Relaxed structures from a DFT study of these cases:
- an O vacancy near the interface of amorphous SiO2 on amorphous InGaZnO4 (model 2)
- an O vacancy with added 2 F near the interface of amorphous SiO2 on amorphous InGaZnO4 (model 2)

They can include metastable forms and reference structures, such as a clean host or a free molecule. Learned potentials proposed many of the starting structures, and made any amorphous part.

A periodic cell (F2Ga20In20O149Si35Zn20, charge +4), relaxed in r2SCAN:
246
Lattice="11 0 0 0 11 0 0 0 26.7144" pbc="T T T"
Zn 9.037 1.05 0.139
O 6.995 1.376 0.098
In 8.783 6.169 0.057
O 3.508 9.05 0.156
F 7.17 3.856 0.32
Zn 10.692 3.423 0.641
O 6.857 6.881 0.75
Zn 5.848 0.141 0.941
O 6.639 9.404 1.079
Ga 2.518 10.496 1.087
O 9.741 10.483 1.053
Zn 2.705 7.596 1.286
O 9.757 7.78 1.348
O 9.448 2.315 1.74
Zn 2.312 2.527 1.669
O 4.023 6.272 1.679
O 4.197 0.06 1.806
O 1.441 9.146 1.837
O 0.998 4.036 2.038
O 9.08 5.28 2.079
O 1.599 0.819 2.183
In 8.456 9.202 2.29
Zn 10.79 6.509 2.372
Zn 10.536 0.704 2.457
In 5.808 6.651 2.563
In 8.004 3.406 2.731
O 3.513 3.277 2.925
O 1.577 6.832 2.925
In 2.913 5.225 3.16
O 6.622 2.009 3.402
O 7.521 7.633 3.494
Ga 4.589 10.253 3.453
O 6.813 5.051 3.639
O 9 10.813 3.562
Ga 1.644 8.595 3.67
O 3.551 8.757 3.726
Ga 8.552 5.991 3.815
O 6.394 10.184 3.815
In 0.162 3.609 3.88
Zn 4.802 2.374 3.994
O 0.132 1.593 4.202
Zn 1.93 0.837 4.32
O 9.221 4.042 4.438
O 4.49 6.24 4.391
O 10.158 6.692 4.389
O 3.885 0.603 4.519
Ga 7.325 0.677 4.501
O 0.898 10.014 4.65
O 1.608 4.674 5.076
Zn 6.921 8.654 5.16
Zn 10.067 10.984 5.198
Ga 5.772 5.136 5.32
Ga 3.75 7.686 5.438
O 1.817 7.781 5.544
O 4.603 3.623 5.579
O 8.677 1.305 5.686
O 5.065 8.981 5.978
Ga 2.807 3.636 6.125
O 6.669 6.73 6.131
O 8.415 9.549 6.073
O 6.234 0.95 6.244
O 2.291 1.841 6.177
In 0.267 6.334 6.159
O 7.07 4.216 6.397
In 4.381 0.002 6.524
In 9.059 3.264 6.451
Ga 1.126 9.465 6.491
O 0.004 10.984 6.922
O 3.991 6.636 7.01
O 9.566 5.323 7.101
Zn 6.149 2.703 7.248
Ga 7.763 5.802 7.326
O 2.716 9.912 7.275
Zn 7.902 0.396 7.357
Ga 0.899 1.512 7.398
O 10.892 3.037 7.449
Zn 5.566 7.707 7.518
O 10.906 8.319 7.461
Ga 9.081 8.825 7.612
O 2.828 4.09 7.895
O 7.996 2.283 8.145
O 1.089 6.076 8.198
Ga 2.986 5.953 8.368
O 8.227 7.39 8.376
O 4.454 0.643 8.585
Zn 0.083 4.475 8.77
O 8.387 10.123 8.779
Zn 3.402 2.494 8.857
O 1.73 1.461 9.047
O 5.375 3.084 8.977
O 5.433 8.772 9.027
O 7.199 5.227 9.055
In 3.546 9.718 9.196
Ga 0.688 7.818 9.255
O 2.591 7.75 9.54
Ga 8.6 2.68 9.842
O 4.173 5.753 9.811
Ga 8.715 6.148 9.842
Ga 5.669 4.667 9.934
O 0.497 9.579 10.041
O 9.998 1.502 10.073
Zn 9.808 10.568 10.072
O 9.488 4.364 10.169
O 10.338 7.062 10.247
In 6.991 8.903 10.363
In 5.299 1.316 10.476
Ga 0.718 1.98 10.489
O 3.72 2.667 10.818
O 1.054 3.815 10.767
O 7.339 2.118 11.094
Ga 3.724 7.073 11.146
O 3.498 10.602 11.071
O 7.892 7.098 11.197
O 6.081 10.596 11.336
O 8.706 9.734 11.533
Ga 2.738 3.942 11.64
O 5.925 4.729 11.747
In 1.569 10.113 11.751
Zn 10.554 4.591 11.936
O 5.33 7.871 11.854
O 0.916 1.105 12.068
O 2.993 5.688 12.249
In 9.647 7.971 12.278
O 2.729 8.269 12.267
In 7.564 0.346 12.549
Zn 6.951 3.379 12.679
O 10.857 6.307 12.699
In 6.708 6.388 12.809
In 4.397 9.637 12.808
Zn 1.502 7.063 13.207
O 0.333 9.018 13.307
O 2.616 3.384 13.388
O 6.154 1.862 13.485
O 8.133 4.725 13.477
O 10.384 3.481 13.614
O 9.03 0.774 13.815
O 8.213 7.547 13.841
O 2.445 10.485 13.786
In 0.965 2.069 13.888
O 5.682 10.503 14.166
In 3.47 5.04 14.299
O 5.28 6.199 14.4
Si 1.147 9.847 14.497
Si 9.195 4.11 14.579
Si 5.625 1.016 14.783
O 0.18 0.079 14.97
Si 9.529 0.022 15.132
O 2.169 6.507 15.054
O 4.151 1.503 15.249
O 8.94 9.54 15.262
O 8.319 3.046 15.422
Si 8.187 8.125 15.363
O 4.034 8.223 15.586
O 1.673 2.532 15.701
O 9.851 5.078 15.713
Si 5.308 7.221 15.706
O 6.613 8.133 15.764
O 1.448 8.913 15.762
O 6.619 1.192 16.055
Si 2.533 7.76 16.062
Si 3.186 2.406 16.166
O 3.906 3.967 16.172
O 9.206 0.816 16.487
Si 8.007 1.898 16.519
O 8.922 7.304 16.517
O 5.098 6.213 16.949
Si 9.399 5.868 17.072
Si 4.662 4.745 17.46
O 2.561 7.492 17.631
O 3.134 1.921 17.684
O 8.196 5.115 17.842
O 5.918 3.883 17.902
O 8.012 2.476 18.02
O 10.553 6.131 18.164
O 0.717 0.769 18.371
Si 7.414 3.883 18.533
O 3.63 4.841 18.666
Si 1.976 1.757 18.799
Si 2.538 7.908 19.204
O 9.803 9.751 19.198
O 1.367 3.179 19.256
Si 10.792 0.031 19.495
O 2.943 9.45 19.457
Si 10.829 6.534 19.719
O 1.073 7.555 19.754
O 2.821 1.059 19.996
O 3.583 7.037 20.049
O 7.414 3.976 20.144
Si 3.783 5.451 20.174
O 9.86 1.12 20.276
O 9.632 7.402 20.42
O 0.129 5.153 20.529
Si 9.219 8.964 20.54
Si 2.475 10.576 20.53
O 0.87 10.478 20.588
Si 1.249 3.98 20.663
O 5.262 5.3 20.738
O 7.62 9.041 20.883
O 2.663 4.689 21.046
Si 6.491 4.5 21.376
Si 9.312 0.582 21.71
O 7.682 0.552 21.762
O 0.95 2.845 21.782
O 9.723 9.963 21.786
O 3.036 10.431 22.016
Si 7.117 10.039 22.086
O 5.827 3.251 22.174
O 5.527 9.884 22.16
O 7.301 5.471 22.366
O 9.959 1.475 22.879
Si 4.315 10.578 22.962
Si 0.376 2.221 23.14
O 4.786 1.083 23.307
O 9.653 5.206 23.444
O 8.623 7.585 23.378
Si 5.245 2.602 23.502
Si 8.247 6.003 23.558
O 7.646 9.843 23.63
O 1.314 1.181 24.001
O 3.931 3.344 24.163
O 0.278 3.399 24.215
O 1.075 5.824 24.337
Si 8.728 8.876 24.376
O 3.924 9.88 24.368
Si 10.776 4.881 24.542
O 6.438 2.744 24.635
O 3.209 7.31 24.829
O 10.075 9.662 24.825
O 7.648 5.744 25.033
Si 3.977 8.627 25.367
Si 2.119 6.287 25.46
F 10.133 7.213 25.482
O 5.531 8.229 25.525
Si 1.173 1.199 25.616
Si 3.456 3.45 25.695
O 8.057 8.518 25.842
O 2.847 4.901 26.029
O 10.231 4.757 26.092
O 10.78 1.743 26.24
O 2.355 2.3 26.235
Si 6.314 2.741 26.223
O 1.505 10.739 26.248
O 4.768 3.035 26.634
Si 6.681 8.258 26.61
In 10.959 8.924 26.624
O 1.384 7.088 26.671

A periodic cell (F2Ga20In20O149Si35Zn20), relaxed in r2SCAN:
246
Lattice="11 0 0 0 11 0 0 0 26.7144" pbc="T T T"
In 8.767 6.129 0.05
Zn 9.04 0.989 0.135
O 6.968 1.334 0.08
O 3.509 9.074 0.116
F 7.151 3.824 0.304
Zn 10.674 3.388 0.646
O 6.86 6.869 0.754
Zn 5.841 0.106 0.972
O 9.742 10.432 1.006
O 6.641 9.38 1.066
Ga 2.483 10.488 1.073
Zn 2.716 7.58 1.251
O 9.75 7.733 1.338
O 9.409 2.289 1.71
Zn 2.299 2.543 1.707
O 4.045 6.276 1.693
O 4.173 0.05 1.795
O 1.435 9.129 1.814
O 0.958 4.038 2.034
O 1.573 0.833 2.115
O 9.049 5.254 2.08
In 8.487 9.207 2.276
Zn 10.523 0.693 2.429
Zn 10.794 6.472 2.358
In 5.813 6.674 2.579
In 8.011 3.391 2.759
O 3.532 3.319 2.905
O 1.555 6.794 2.964
In 2.941 5.256 3.193
O 6.603 2.003 3.374
O 7.519 7.644 3.499
Ga 4.548 10.265 3.454
Ga 1.634 8.574 3.632
O 8.924 10.806 3.555
O 6.807 5.057 3.661
O 3.535 8.758 3.736
Ga 8.541 5.996 3.814
O 6.34 10.189 3.802
In 0.178 3.618 3.903
Zn 4.799 2.396 3.997
Zn 1.907 0.783 4.21
O 0.169 1.623 4.239
O 9.228 4.051 4.446
O 4.495 6.276 4.417
O 10.136 6.693 4.404
O 3.841 0.636 4.481
Ga 7.344 0.656 4.458
O 0.912 9.998 4.615
O 1.613 4.657 5.121
Zn 10.082 0.094 5.157
Zn 6.878 8.69 5.15
Ga 5.765 5.15 5.34
Ga 3.733 7.721 5.463
O 4.586 3.656 5.564
O 1.803 7.78 5.56
O 8.63 1.354 5.654
O 5.031 9.018 6.002
O 6.665 6.735 6.148
O 8.317 9.576 6.122
O 6.175 0.968 6.243
Ga 2.815 3.62 6.175
In 0.27 6.341 6.15
O 2.407 1.804 6.322
O 7.065 4.22 6.418
In 4.286 0.098 6.514
In 9.061 3.24 6.456
Ga 1.098 9.48 6.464
O 10.997 10.978 6.928
O 3.987 6.663 7.03
O 9.573 5.31 7.132
Zn 7.866 0.382 7.301
Zn 6.176 2.684 7.283
Ga 7.757 5.795 7.337
O 2.688 9.901 7.277
Ga 0.919 1.475 7.429
O 10.928 3.024 7.426
Zn 5.571 7.742 7.513
O 10.878 8.32 7.452
Ga 9.058 8.84 7.601
O 2.842 4.12 7.931
O 8.063 2.262 8.151
O 1.084 6.094 8.2
Ga 2.989 5.965 8.381
O 8.219 7.398 8.372
O 4.44 0.619 8.598
Zn 0.039 4.495 8.706
O 8.378 10.126 8.805
Zn 3.354 2.492 8.882
O 5.423 3.064 9.012
O 1.681 1.421 9.108
O 7.211 5.235 9.078
O 5.425 8.726 9.08
Ga 0.672 7.819 9.239
In 3.554 9.719 9.181
O 2.585 7.75 9.554
Ga 8.612 2.697 9.834
O 4.192 5.769 9.822
Ga 8.727 6.172 9.831
Ga 5.668 4.647 9.928
O 0.505 9.574 10.047
Zn 9.836 10.575 10.043
O 9.975 1.507 10.184
O 9.509 4.38 10.163
O 10.342 7.065 10.249
In 7.041 8.948 10.324
In 5.295 1.343 10.438
Ga 0.707 1.989 10.535
O 1.059 3.814 10.833
O 3.706 2.64 10.857
O 7.364 2.152 11.117
Ga 3.719 7.088 11.145
O 3.505 10.591 11.072
O 7.894 7.121 11.192
O 6.106 10.627 11.333
O 8.739 9.741 11.545
Ga 2.757 3.917 11.666
In 1.58 10.114 11.749
O 5.92 4.743 11.759
Zn 10.595 4.673 11.924
O 5.319 7.873 11.89
O 0.928 1.103 12.116
O 3.004 5.685 12.247
In 9.675 7.948 12.26
O 2.72 8.267 12.288
In 7.643 0.398 12.47
Zn 6.937 3.393 12.683
In 6.703 6.415 12.787
In 4.41 9.654 12.778
O 10.795 6.301 12.86
Zn 1.486 7.037 13.176
O 0.313 9.07 13.307
O 2.612 3.413 13.435
O 6.203 1.844 13.506
O 8.101 4.743 13.526
O 10.36 3.47 13.617
O 8.178 7.593 13.841
O 2.456 10.49 13.813
O 9.018 0.757 13.859
In 0.97 2.103 13.907
O 5.633 10.483 14.209
In 3.487 5.067 14.279
O 5.298 6.21 14.427
Si 1.149 9.854 14.495
Si 9.191 4.109 14.578
Si 5.637 0.999 14.781
O 0.184 0.07 15.019
O 2.184 6.494 15.08
Si 9.54 0.012 15.162
O 4.176 1.535 15.25
O 8.949 9.535 15.34
O 8.31 3.051 15.441
Si 8.18 8.129 15.367
O 4.038 8.228 15.625
O 1.661 2.477 15.75
O 9.866 5.038 15.744
Si 5.314 7.23 15.725
O 6.616 8.141 15.818
O 1.446 8.905 15.761
O 6.621 1.171 16.074
Si 2.531 7.755 16.059
Si 3.185 2.409 16.162
O 3.898 3.982 16.18
O 9.212 0.823 16.513
Si 8.004 1.892 16.521
O 8.912 7.273 16.506
O 5.107 6.22 16.975
Si 9.408 5.854 17.072
Si 4.66 4.747 17.457
O 2.551 7.485 17.636
O 3.189 1.935 17.693
O 5.921 3.893 17.907
O 8.216 5.111 17.875
O 8 2.47 18.029
O 10.567 6.144 18.157
O 0.753 0.766 18.361
Si 7.415 3.88 18.543
O 3.639 4.839 18.675
Si 2.011 1.754 18.785
O 1.397 3.177 19.244
Si 2.551 7.906 19.2
O 9.828 9.748 19.178
O 2.967 9.445 19.44
Si 10.819 0.027 19.484
Si 10.84 6.537 19.714
O 1.095 7.544 19.77
O 2.848 1.054 19.989
O 3.602 7.038 20.046
O 9.891 1.127 20.247
O 7.409 3.973 20.153
Si 3.794 5.452 20.179
O 9.647 7.409 20.405
O 0.137 5.143 20.505
Si 9.231 8.975 20.53
Si 2.491 10.571 20.517
O 0.894 10.467 20.569
Si 1.257 3.971 20.653
O 5.269 5.3 20.749
O 7.632 9.041 20.85
O 2.664 4.696 21.044
Si 6.503 4.503 21.401
O 7.687 0.557 21.694
Si 9.313 0.591 21.676
O 0.957 2.831 21.756
O 9.733 9.981 21.755
O 3.053 10.408 21.997
O 5.546 9.895 22.099
Si 7.144 10.042 22.07
O 5.825 3.245 22.17
O 7.306 5.467 22.383
O 9.944 1.503 22.84
Si 4.342 10.56 22.933
Si 0.368 2.227 23.128
O 4.784 1.077 23.263
O 9.654 5.203 23.434
O 8.619 7.586 23.356
Si 5.244 2.589 23.498
Si 8.252 6.015 23.599
O 7.66 9.867 23.602
O 1.297 1.175 23.969
O 3.928 3.331 24.141
O 0.298 3.417 24.177
O 1.083 5.819 24.316
O 3.969 9.857 24.328
Si 8.738 8.881 24.35
Si 10.769 4.891 24.536
O 6.432 2.711 24.627
O 3.205 7.317 24.794
O 10.088 9.631 24.787
O 7.635 5.743 25.044
Si 2.123 6.29 25.441
Si 3.987 8.622 25.36
F 10.125 7.154 25.474
O 5.531 8.193 25.52
Si 1.155 1.192 25.595
Si 3.443 3.44 25.678
O 8.052 8.519 25.814
O 2.873 4.907 25.993
O 10.246 4.725 26.084
O 10.754 1.736 26.188
O 2.33 2.311 26.188
Si 6.303 2.704 26.221
O 1.514 10.74 26.203
O 4.753 3.01 26.606
O 1.388 7.072 26.649
Si 6.692 8.234 26.599
In 10.909 8.921 26.601

A periodic cell (F2Ga20In20O149Si35Zn20, charge +2), relaxed in r2SCAN:
246
Lattice="11 0 0 0 11 0 0 0 26.7144" pbc="T T T"
Zn 9.036 1.03 0.135
O 6.977 1.357 0.092
In 8.778 6.153 0.055
O 3.506 9.068 0.139
F 7.159 3.841 0.315
Zn 10.687 3.41 0.646
O 6.861 6.868 0.755
Zn 5.834 0.116 0.937
O 9.725 10.464 1.037
O 6.628 9.385 1.076
Ga 2.498 10.495 1.085
Zn 2.715 7.589 1.268
O 9.75 7.762 1.353
O 9.43 2.304 1.726
Zn 2.311 2.533 1.685
O 4.034 6.269 1.682
O 4.185 0.059 1.803
O 1.429 9.143 1.827
O 0.983 4.038 2.039
O 9.067 5.268 2.082
O 1.585 0.829 2.158
In 8.458 9.201 2.288
Zn 10.536 0.705 2.447
Zn 10.79 6.491 2.372
In 5.808 6.653 2.57
In 8.009 3.399 2.744
O 3.526 3.297 2.915
O 1.567 6.816 2.943
In 2.92 5.237 3.167
O 6.619 2.01 3.402
O 7.517 7.635 3.496
Ga 4.577 10.258 3.451
O 6.811 5.051 3.649
O 8.98 10.816 3.559
Ga 1.637 8.584 3.65
O 3.542 8.761 3.73
Ga 8.547 5.991 3.817
O 6.38 10.185 3.805
In 0.171 3.608 3.891
Zn 4.801 2.385 3.994
O 0.141 1.602 4.224
Zn 1.923 0.821 4.293
O 9.226 4.04 4.444
O 4.49 6.252 4.4
O 10.146 6.691 4.4
O 3.876 0.614 4.505
Ga 7.328 0.669 4.493
O 0.894 10.004 4.637
O 1.609 4.667 5.096
Zn 10.074 0.015 5.183
Zn 6.906 8.663 5.157
Ga 5.767 5.139 5.327
Ga 3.743 7.699 5.445
O 1.812 7.781 5.549
O 4.599 3.634 5.578
O 8.667 1.312 5.68
O 5.054 8.995 5.985
Ga 2.81 3.629 6.144
O 6.664 6.729 6.134
O 8.392 9.552 6.076
O 6.221 0.953 6.243
O 2.332 1.825 6.22
In 0.268 6.332 6.157
O 7.071 4.215 6.401
In 4.35 0.034 6.517
In 9.065 3.256 6.456
Ga 1.117 9.465 6.48
O 0.004 10.984 6.918
O 3.99 6.647 7.016
O 9.568 5.318 7.112
Zn 7.89 0.392 7.346
Zn 6.16 2.698 7.26
Ga 7.761 5.798 7.325
O 2.706 9.907 7.274
Ga 0.91 1.501 7.407
O 10.909 3.034 7.445
Zn 5.567 7.719 7.517
O 10.896 8.319 7.456
Ga 9.072 8.828 7.602
O 2.834 4.101 7.908
O 8.024 2.279 8.146
O 1.089 6.082 8.198
Ga 2.989 5.959 8.372
O 8.216 7.395 8.366
O 4.449 0.636 8.583
Zn 0.085 4.475 8.764
O 8.385 10.122 8.783
Zn 3.388 2.494 8.864
O 5.4 3.076 8.99
O 5.43 8.761 9.043
O 1.712 1.444 9.066
O 7.206 5.229 9.059
Ga 0.681 7.819 9.25
In 3.547 9.722 9.191
O 2.59 7.75 9.542
Ga 8.608 2.685 9.841
O 4.186 5.763 9.81
Ga 8.724 6.157 9.83
Ga 5.672 4.66 9.93
O 0.505 9.579 10.04
O 9.992 1.5 10.111
Zn 9.818 10.564 10.064
O 9.496 4.369 10.169
O 10.337 7.063 10.238
In 7.009 8.916 10.348
In 5.294 1.326 10.463
Ga 0.716 1.98 10.504
O 3.714 2.657 10.828
O 1.055 3.817 10.778
O 7.351 2.126 11.102
Ga 3.721 7.081 11.145
O 3.502 10.607 11.069
O 7.892 7.102 11.189
O 6.091 10.607 11.33
O 8.716 9.731 11.536
Ga 2.745 3.933 11.645
O 5.928 4.732 11.748
In 1.575 10.114 11.75
Zn 10.574 4.629 11.934
O 5.329 7.873 11.862
O 0.924 1.107 12.086
O 3.002 5.687 12.241
In 9.663 7.951 12.265
O 2.728 8.271 12.274
In 7.591 0.361 12.518
Zn 6.952 3.384 12.679
O 10.829 6.301 12.785
In 6.707 6.398 12.797
In 4.399 9.644 12.793
Zn 1.499 7.05 13.198
O 0.321 9.046 13.299
O 2.605 3.4 13.398
O 6.17 1.857 13.491
O 8.12 4.735 13.499
O 10.372 3.473 13.613
O 9.023 0.765 13.832
O 8.194 7.571 13.834
O 2.448 10.488 13.797
In 0.969 2.085 13.899
O 5.664 10.496 14.177
In 3.474 5.044 14.288
O 5.284 6.201 14.405
Si 1.145 9.849 14.492
Si 9.195 4.109 14.578
Si 5.627 1.01 14.78
O 0.179 0.072 14.991
Si 9.532 0.017 15.144
O 2.179 6.497 15.068
O 4.159 1.514 15.249
O 8.94 9.537 15.296
O 8.313 3.049 15.428
Si 8.181 8.126 15.36
O 4.035 8.225 15.597
O 1.664 2.497 15.727
O 9.861 5.056 15.729
Si 5.308 7.222 15.708
O 6.612 8.133 15.783
O 1.444 8.904 15.754
O 6.618 1.184 16.06
Si 2.533 7.756 16.059
Si 3.179 2.4 16.168
O 3.9 3.969 16.174
O 9.206 0.82 16.496
Si 8.004 1.896 16.518
O 8.916 7.287 16.504
O 5.097 6.213 16.953
Si 9.404 5.862 17.071
Si 4.658 4.743 17.455
O 2.559 7.496 17.632
O 3.166 1.925 17.693
O 5.92 3.89 17.903
O 8.206 5.113 17.857
O 8.004 2.474 18.022
O 10.557 6.145 18.162
O 0.738 0.765 18.373
Si 7.414 3.883 18.537
O 3.634 4.84 18.669
Si 1.997 1.752 18.798
Si 2.548 7.912 19.203
O 9.815 9.751 19.199
O 1.385 3.176 19.252
Si 10.81 0.027 19.5
O 2.962 9.45 19.454
Si 10.835 6.54 19.719
O 1.088 7.55 19.761
O 2.838 1.058 20.001
O 3.596 7.039 20.044
O 7.412 3.978 20.147
Si 3.789 5.453 20.174
O 9.882 1.125 20.27
O 9.645 7.409 20.424
O 0.134 5.149 20.515
Si 9.225 8.973 20.547
Si 2.483 10.573 20.529
O 0.885 10.469 20.587
Si 1.254 3.977 20.657
O 5.266 5.302 20.742
O 7.625 9.038 20.875
O 2.664 4.695 21.045
Si 6.5 4.508 21.387
O 7.683 0.559 21.73
Si 9.31 0.589 21.696
O 0.955 2.843 21.773
O 9.723 9.975 21.785
O 3.042 10.42 22.016
O 5.535 9.897 22.125
Si 7.13 10.046 22.08
O 5.832 3.257 22.177
O 7.307 5.481 22.371
O 9.948 1.493 22.866
Si 4.33 10.573 22.948
Si 0.37 2.224 23.134
O 4.784 1.086 23.286
O 9.652 5.203 23.441
O 8.633 7.593 23.377
Si 5.245 2.6 23.5
Si 8.254 6.016 23.573
O 7.637 9.858 23.625
O 1.303 1.177 23.988
O 3.93 3.342 24.153
O 0.293 3.407 24.201
O 1.072 5.827 24.33
Si 8.717 8.89 24.369
O 3.958 9.876 24.355
Si 10.771 4.883 24.54
O 6.435 2.732 24.634
O 3.194 7.324 24.811
O 10.062 9.667 24.837
O 7.643 5.751 25.036
Si 3.977 8.629 25.365
Si 2.116 6.293 25.452
F 10.132 7.194 25.493
O 5.521 8.195 25.53
Si 1.161 1.198 25.607
Si 3.448 3.449 25.686
O 8.046 8.518 25.833
O 2.857 4.908 26.01
O 10.234 4.742 26.088
O 10.766 1.743 26.219
O 2.342 2.307 26.214
Si 6.305 2.725 26.224
O 1.502 10.742 26.233
O 4.757 3.026 26.623
Si 6.678 8.238 26.608
In 10.938 8.92 26.628
O 1.385 7.08 26.666

A periodic cell (F2Ga20In20O149Si35Zn20), relaxed in r2SCAN:
246
Lattice="11 0 0 0 11 0 0 0 26.7144" pbc="T T T"
In 0.089 8.975 0.036
O 7.361 1.239 0.121
In 8.641 6.057 0.096
F 6.995 3.754 0.235
O 3.584 9.086 0.183
Zn 9.302 0.971 0.253
O 4.351 3.203 0.366
Zn 10.858 3.479 0.619
O 6.732 6.905 0.728
O 6.86 9.482 0.978
Zn 6.069 0.244 1.074
O 9.932 10.394 1.119
Ga 2.58 10.547 1.052
O 9.799 7.61 1.248
Zn 2.747 7.58 1.274
Zn 3.27 2.259 1.641
O 4.015 6.189 1.661
O 4.328 0.179 1.762
O 9.63 2.36 1.775
O 1.49 9.234 1.814
O 8.834 5.179 2.011
O 1.83 0.974 2.07
O 0.815 4.489 2.08
Zn 10.92 6.351 2.267
In 8.589 9.145 2.311
Zn 10.765 0.721 2.431
In 5.781 6.576 2.58
In 8.035 3.32 2.734
O 1.641 6.923 2.95
In 2.853 5.213 3.123
O 6.617 1.939 3.331
O 3.312 3.21 3.328
Ga 4.616 10.293 3.435
O 7.532 7.595 3.455
Ga 1.696 8.659 3.631
O 8.969 10.781 3.555
O 6.775 5.014 3.697
O 3.606 8.787 3.672
In 0.196 3.62 3.838
Ga 8.549 5.94 3.767
O 6.401 10.154 3.765
Zn 2.045 0.959 4.235
O 0.238 1.634 4.18
Zn 4.899 2.424 4.169
O 10.168 6.645 4.293
O 9.232 4.04 4.406
O 4.472 6.247 4.401
O 3.95 0.629 4.512
Ga 7.406 0.606 4.452
O 0.994 10.078 4.606
Zn 10.158 0.136 5.115
O 1.568 4.7 5.141
Zn 6.901 8.644 5.122
Ga 5.771 5.174 5.365
Ga 3.748 7.703 5.428
O 1.831 7.827 5.546
O 8.68 1.364 5.626
O 4.651 3.66 5.718
O 5.048 8.995 5.975
Ga 2.807 3.653 6.14
In 0.289 6.359 6.084
O 8.299 9.574 6.106
O 6.22 0.978 6.217
O 6.669 6.751 6.151
O 2.379 1.84 6.255
In 9.069 3.262 6.429
O 7.111 4.245 6.422
In 4.37 0.038 6.525
Ga 1.129 9.515 6.45
O 0.01 10.998 6.913
O 3.994 6.655 7.013
O 9.6 5.343 7.095
Zn 7.908 0.408 7.286
Zn 6.171 2.719 7.263
Ga 7.784 5.819 7.331
O 2.713 9.925 7.279
Ga 0.93 1.499 7.409
O 10.911 3.027 7.428
O 10.891 8.341 7.416
Zn 5.562 7.742 7.512
Ga 9.073 8.855 7.575
O 2.811 4.121 7.916
O 8.066 2.274 8.135
O 1.088 6.122 8.177
Ga 2.988 5.963 8.364
O 8.239 7.418 8.369
O 4.463 0.627 8.589
Zn 0.031 4.529 8.657
O 8.397 10.14 8.785
Zn 3.372 2.511 8.864
O 5.435 3.079 9.008
O 1.699 1.435 9.085
O 7.22 5.261 9.071
O 5.429 8.748 9.065
Ga 0.677 7.825 9.212
In 3.548 9.733 9.188
O 2.594 7.756 9.546
Ga 8.625 2.702 9.816
O 4.194 5.771 9.807
Ga 8.738 6.185 9.831
Ga 5.68 4.664 9.919
O 0.523 9.586 10.015
Zn 9.851 10.578 10.025
O 9.516 4.39 10.148
O 9.985 1.51 10.168
O 10.35 7.085 10.243
In 7.059 8.961 10.291
In 5.317 1.358 10.422
Ga 0.72 1.987 10.516
O 3.712 2.632 10.846
O 1.058 3.804 10.848
O 7.382 2.156 11.114
Ga 3.708 7.083 11.131
O 3.492 10.592 11.076
O 7.89 7.129 11.19
O 6.108 10.629 11.313
O 8.745 9.745 11.526
Ga 2.758 3.901 11.661
In 1.567 10.103 11.745
O 5.931 4.743 11.752
Zn 10.589 4.655 11.925
O 5.304 7.865 11.883
O 0.918 1.095 12.103
O 3.002 5.672 12.236
In 9.665 7.946 12.26
O 2.702 8.255 12.28
In 7.642 0.394 12.455
Zn 6.938 3.39 12.683
In 6.691 6.418 12.783
In 4.4 9.645 12.763
O 10.773 6.287 12.857
Zn 1.476 7.006 13.143
O 0.291 9.069 13.29
O 2.614 3.392 13.43
O 6.198 1.839 13.503
O 10.345 3.455 13.635
O 8.08 4.728 13.568
O 8.16 7.589 13.843
O 2.436 10.475 13.816
O 8.976 0.697 13.892
In 0.963 2.088 13.898
O 5.609 10.476 14.196
In 3.482 5.047 14.269
O 5.28 6.201 14.426
Si 1.127 9.835 14.489
Si 9.178 4.087 14.607
Si 5.624 0.989 14.771
O 0.167 0.048 15.028
O 2.155 6.458 15.05
Si 9.526 10.962 15.187
O 4.168 1.531 15.254
Si 8.14 8.1 15.377
O 8.978 9.469 15.393
O 8.314 3.017 15.476
O 3.994 8.202 15.632
O 1.647 2.461 15.744
Si 5.283 7.223 15.721
O 1.407 8.867 15.747
O 9.848 5.01 15.786
O 6.565 8.167 15.789
Si 2.486 7.711 16.038
O 6.605 1.139 16.069
Si 3.168 2.394 16.165
O 3.876 3.971 16.188
O 9.191 0.772 16.538
Si 7.988 1.846 16.535
O 8.77 7.188 16.533
O 5.099 6.211 16.976
Si 9.368 5.817 17.112
Si 4.66 4.732 17.452
O 2.489 7.404 17.61
O 3.158 1.912 17.697
O 5.931 3.876 17.869
O 8.259 5.025 17.988
O 7.961 2.393 18.057
O 10.53 6.21 18.165
O 0.702 0.781 18.385
Si 7.388 3.803 18.579
O 3.666 4.799 18.695
Si 1.986 1.743 18.795
O 1.392 3.178 19.247
Si 2.538 7.868 19.16
O 9.748 9.787 19.236
O 2.925 9.423 19.336
Si 10.782 0.038 19.515
Si 10.813 6.555 19.73
O 1.109 7.506 19.799
O 2.815 1.016 19.995
O 3.634 7.036 19.993
O 7.293 3.843 20.191
Si 3.779 5.448 20.184
O 9.89 1.147 20.314
O 0.07 5.134 20.489
O 9.652 7.449 20.454
O 0.876 10.418 20.548
Si 2.473 10.508 20.466
Si 1.218 3.988 20.641
Si 9.218 9.007 20.609
O 5.214 5.248 20.838
O 2.602 4.751 21.034
O 7.628 9.059 21.005
Si 6.444 4.423 21.456
Si 9.334 0.63 21.757
O 0.941 2.852 21.752
O 9.759 10.017 21.823
O 7.714 0.576 21.863
O 3.089 10.216 21.904
Si 7.188 10.064 22.24
O 5.814 3.236 22.353
O 7.324 5.412 22.354
O 5.599 10.015 22.366
O 9.934 1.596 22.893
Si 4.227 10.607 22.961
O 4.354 1.205 23.144
Si 0.394 2.263 23.147
O 9.671 5.043 23.407
O 8.741 7.424 23.395
Si 5.049 2.578 23.598
Si 8.282 5.869 23.576
O 7.813 9.778 23.722
O 1.243 1.11 23.918
O 0.483 3.475 24.197
O 3.984 3.54 24.334
O 0.959 6.061 24.268
Si 8.841 8.704 24.384
O 3.843 9.94 24.376
Si 10.833 4.906 24.501
O 6.13 2.249 24.766
O 10.282 9.193 24.848
O 3.259 7.359 24.854
O 7.67 5.593 25.026
F 8.564 2.823 25.247
Si 2.061 6.399 25.406
Si 4.017 8.698 25.388
O 5.609 8.41 25.468
Si 1.217 1.189 25.555
O 8.161 8.221 25.817
Si 7.161 2.545 25.911
Si 3.376 3.544 25.855
O 2.327 2.286 26.016
O 2.61 4.976 25.98
O 10.347 4.933 26.071
O 10.853 1.779 26.197
O 1.552 10.731 26.191
O 1.347 7.213 26.613
Si 6.736 8.285 26.591
